Relaxed structures: Fm-3m HfN(100) on Pm-3m RbCaF3(100)

2 cells of HfN(100) on 1 of RbCaF3(100), with [010] along [010]; the film is strained by −1.7% and −1.7% in the plane and +0.7% along its normal. The learned potential PET-MAD placed the film on the substrate, for up to three pairs of terminations. DFT then relaxed up to 6 Å on each side of the interface, with the rest of the substrate held and the rest of the film rigid, and the same atoms of each slab alone.

The interface (5 Ca, 15 F, 12 Hf, 12 N and 5 Rb atoms), relaxed in r2SCAN+rVV10:
49
Lattice="4.4376 0 0 0 4.4376 0 0 0 48" pbc="T T F"
F 2.217 2.223 7.008
Rb 4.436 4.436 7.227
F 2.213 0 9.247
Ca 2.214 2.217 9.21
F 4.434 2.214 9.243
F 2.22 2.222 11.443
Rb 4.432 4.434 11.474
F 2.219 0 13.658
F 0 2.219 13.658
Ca 2.219 2.219 13.658
Rb 0 0 15.877
F 2.219 2.219 15.877
F 2.219 0 18.096
F 0 2.219 18.096
Ca 2.219 2.219 18.096
Rb 0 0 20.315
F 2.219 2.219 20.315
F 2.219 0 22.533
F 0 2.219 22.533
Ca 2.219 2.219 22.533
Rb 0.004 0 24.815
F 2.219 2.219 24.758
Ca 2.221 2.219 26.981
F 2.22 0.001 27.082
F 0.002 2.22 27.082
N 2.221 2.218 29.318
N 0.002 4.437 29.403
Hf 0.002 2.218 29.491
Hf 2.221 4.437 29.491
Hf 2.221 2.218 31.625
N 0.002 2.219 31.713
N 2.22 4.437 31.713
Hf 0.001 0 31.77
N 0.001 0 34.006
Hf 2.22 0 33.97
Hf 0.001 2.219 33.97
N 2.22 2.219 33.996
Hf 0.001 0.002 36.247
N 2.22 0.002 36.247
N 0.001 2.221 36.247
Hf 2.22 2.221 36.247
N 0.002 0.001 38.524
Hf 2.22 0.001 38.512
Hf 0.001 2.22 38.512
N 2.221 2.22 38.524
Hf 0.004 0.002 40.681
Hf 2.222 2.221 40.681
N 2.222 0.002 40.901
N 0.003 2.221 40.901

The strained slab of Fm-3m HfN(100) alone (12 Hf and 12 N atoms), relaxed in r2SCAN+rVV10:
24
Lattice="4.4376 0 0 0 4.4376 0 0 0 25.6" pbc="T T F"
N 4.43 0.013 7.077
N 2.211 2.232 7.077
Hf 2.211 0.014 7.182
Hf 4.43 2.232 7.182
N 2.212 0.013 9.258
N 4.431 2.232 9.258
Hf 4.431 0.013 9.474
Hf 2.212 2.232 9.474
Hf 2.214 0.012 11.596
Hf 4.433 2.231 11.596
N 4.433 0.012 11.76
N 2.214 2.231 11.76
N 2.216 0.011 13.93
Hf 4.435 0.011 13.93
Hf 2.216 2.229 13.93
N 4.435 2.229 13.93
Hf 2.216 0.01 16.194
N 4.436 0.01 16.207
N 2.217 2.229 16.207
Hf 4.435 2.228 16.194
Hf 0 0.011 18.364
Hf 2.219 2.23 18.364
N 2.219 0.011 18.584
N 0 2.229 18.584

The interface (5 Ca, 15 F, 12 Hf, 12 N and 5 Rb atoms), relaxed in r2SCAN+rVV10:
49
Lattice="4.4376 0 0 0 4.4376 0 0 0 48" pbc="T T F"
Ca 2.216 2.218 7.097
F 4.434 2.216 7.092
F 2.211 4.437 7.087
Rb 4.434 0 9.235
F 2.22 2.219 9.256
F 2.219 0 11.478
F 0 2.219 11.478
Ca 2.219 2.219 11.478
Rb 0 0 13.697
F 2.219 2.219 13.697
F 2.219 0 15.915
F 0 2.219 15.915
Ca 2.219 2.219 15.915
Rb 0 0 18.134
F 2.219 2.219 18.134
F 2.219 0 20.353
F 0 2.219 20.353
Ca 2.219 2.219 20.353
Rb 0.003 0.003 22.493
F 2.231 2.229 22.577
F 2.249 0.004 24.703
F 0.022 2.191 24.711
Ca 2.242 2.22 24.803
Rb 0.036 4.371 26.572
F 2.218 2.373 27.055
N 2.212 0.185 29.362
Hf 2.214 2.403 29.425
N 4.432 2.411 29.362
Hf 4.431 0.193 29.647
N 2.215 2.405 31.613
N 4.434 0.189 31.699
Hf 2.215 0.185 31.768
Hf 4.434 2.407 31.768
Hf 4.436 0.185 33.911
Hf 2.217 2.404 33.915
N 2.217 0.186 34.049
N 4.436 2.403 34.049
N 0.001 0.183 36.236
Hf 2.22 0.183 36.236
Hf 0.001 2.402 36.236
N 2.22 2.402 36.236
Hf 0.001 0.182 38.5
N 2.221 0.182 38.513
N 0.002 2.401 38.513
Hf 2.22 2.401 38.5
Hf 2.222 0.183 40.669
Hf 0.004 2.402 40.669
N 0.003 0.183 40.89
N 2.222 2.402 40.89
